Relaxed structures: Pnnm RuAs2(010) on Fm-3m HfO2(111)

2 cells of RuAs2(010) on 3 of HfO2(111), with [101] along [1-21]; the film is strained by +3.1% and −1.6% in the plane and +0.3% along its normal. The learned potential PET-MAD placed the film on the substrate, for up to three pairs of terminations. DFT then relaxed up to 6 Å on each side of the interface, with the rest of the substrate held and the rest of the film rigid, and the same atoms of each slab alone.

The interface (32 As, 21 Hf, 42 O and 16 Ru atoms), relaxed in r2SCAN+rVV10:
111
Lattice="0 6.1702 0 -5.3435 -3.0851 0 0 0 57.6" pbc="T T F"
O -5.342 -1.029 6.761
O -3.56 2.056 6.761
O -1.779 5.141 6.761
Hf -3.565 -0.006 7.56
Hf -1.784 3.079 7.56
Hf -0.003 6.164 7.56
O -5.343 1.027 8.292
O -1.78 1.027 8.292
O -3.561 4.112 8.292
O -3.562 -0.002 9.694
O -1.781 3.083 9.694
O 0 6.168 9.694
Hf -3.568 -2.059 10.436
Hf -1.787 1.026 10.436
Hf -0.006 4.111 10.436
O -3.563 2.055 11.164
O 0 2.055 11.164
O -1.782 5.14 11.164
O -3.562 -2.057 12.631
O -1.781 1.028 12.631
O 0 4.114 12.631
Hf -1.781 -1.028 13.358
Hf -3.562 2.057 13.358
Hf 0 2.057 13.358
O -3.562 0 14.085
O 0 0 14.085
O -1.781 3.085 14.085
O -1.781 -1.028 15.54
O -3.562 2.057 15.54
O 0 2.057 15.54
Hf -3.562 0 16.267
Hf 0 0 16.267
Hf -1.781 3.085 16.267
O -3.562 -2.057 16.994
O -1.781 1.028 16.994
O 0 4.114 16.994
O -3.562 0 18.448
O 0 0 18.448
O -1.781 3.085 18.448
Hf -3.562 -2.057 19.175
Hf -1.781 1.028 19.175
Hf 0 4.114 19.175
O -1.781 -1.028 19.903
O -3.562 2.057 19.903
O 0 2.057 19.903
O -1.755 1.016 21.314
O -3.514 4.087 21.374
O -0.055 4.149 21.436
Hf -1.801 -0.971 22.017
Hf -0.029 2.1 22.134
Hf -3.588 2.072 22.172
O -3.517 -0.002 22.746
O -5.334 -2.913 22.915
O -1.832 2.856 22.961
O -1.764 4.994 24.101
O -3.871 1.869 24.33
O -5.205 -0.741 24.43
Hf -3.319 -0.107 24.909
Hf -5.294 -2.992 25.052
Hf -1.716 3.154 25.117
O -1.75 1.07 25.356
O -3.513 4.004 25.907
O -0.682 4.781 26.248
As -3.631 0.78 27.608
As -0.846 2.376 27.691
Ru -3.096 3.083 28.409
Ru -0.45 4.643 28.458
As -5.323 -2.338 29.241
As -2.669 -0.757 29.204
As -2.677 2.352 30.617
As -0.017 3.922 30.664
Ru -3.137 0.072 31.473
Ru -0.463 1.611 31.479
As -3.597 3.96 32.29
As -0.933 5.504 32.318
As -3.592 0.872 33.736
As -0.921 2.415 33.736
Ru -3.138 3.155 34.571
Ru -0.466 4.697 34.571
As -2.678 -0.723 35.398
As -0.006 0.82 35.398
As -2.675 2.361 36.846
As -0.004 3.903 36.846
Ru -3.135 0.072 37.673
Ru -0.463 1.614 37.673
As -3.592 3.954 38.508
As -0.92 5.497 38.508
As -3.592 0.872 39.945
As -0.921 2.415 39.945
Ru -3.138 3.155 40.781
Ru -0.466 4.697 40.781
As -2.678 -0.723 41.607
As -0.006 0.82 41.607
As -2.675 2.361 43.055
As -0.004 3.903 43.055
Ru -3.135 0.072 43.883
Ru -0.463 1.614 43.883
As -3.592 3.954 44.717
As -0.92 5.497 44.717
As -3.594 0.88 46.145
As -0.922 2.422 46.145
Ru -3.127 3.151 46.976
Ru -0.455 4.693 46.976
As -5.337 -2.269 47.8
As -2.665 -0.727 47.8
As -5.329 0.797 49.261
As -2.657 2.339 49.261
Ru -3.099 0.016 49.981
Ru -0.427 1.558 49.981
As -3.583 3.935 50.915
As -0.912 5.477 50.915

The strained slab of Pnnm RuAs2(010) alone (32 As and 16 Ru atoms), relaxed in r2SCAN+rVV10:
48
Lattice="0 6.1702 0 -5.3435 -3.0851 0 0 0 38.4" pbc="T T F"
As -3.612 0.908 7.477
As -0.94 2.451 7.477
Ru -3.12 3.142 8.47
Ru -0.449 4.685 8.47
As -2.696 -0.678 9.15
As -0.024 0.865 9.15
As -2.691 2.401 10.622
As -0.02 3.944 10.622
Ru -3.152 0.113 11.448
Ru -0.48 1.656 11.447
As -3.62 4.008 12.272
As -0.949 5.551 12.272
As -3.611 0.915 13.707
As -0.939 2.457 13.707
Ru -3.156 3.197 14.542
Ru -0.484 4.74 14.542
As -2.696 -0.68 15.368
As -0.025 0.862 15.368
As -2.693 2.403 16.816
As -0.022 3.946 16.816
Ru -3.153 0.114 17.644
Ru -0.481 1.657 17.644
As -3.61 3.997 18.478
As -0.938 5.539 18.478
As -3.611 0.915 19.916
As -0.939 2.457 19.916
Ru -3.156 3.197 20.751
Ru -0.484 4.74 20.751
As -2.696 -0.68 21.577
As -0.025 0.862 21.577
As -2.693 2.403 23.025
As -0.022 3.946 23.025
Ru -3.153 0.114 23.853
Ru -0.481 1.657 23.853
As -3.61 3.997 24.687
As -0.938 5.539 24.687
As -3.612 0.922 26.115
As -0.94 2.465 26.115
Ru -3.145 3.193 26.947
Ru -0.473 4.736 26.947
As -2.684 -0.684 27.77
As -0.012 0.858 27.77
As -2.675 2.382 29.231
As -0.004 3.924 29.231
Ru -3.117 0.058 29.951
Ru -0.445 1.601 29.951
As -3.602 3.977 30.886
As -0.93 5.52 30.886
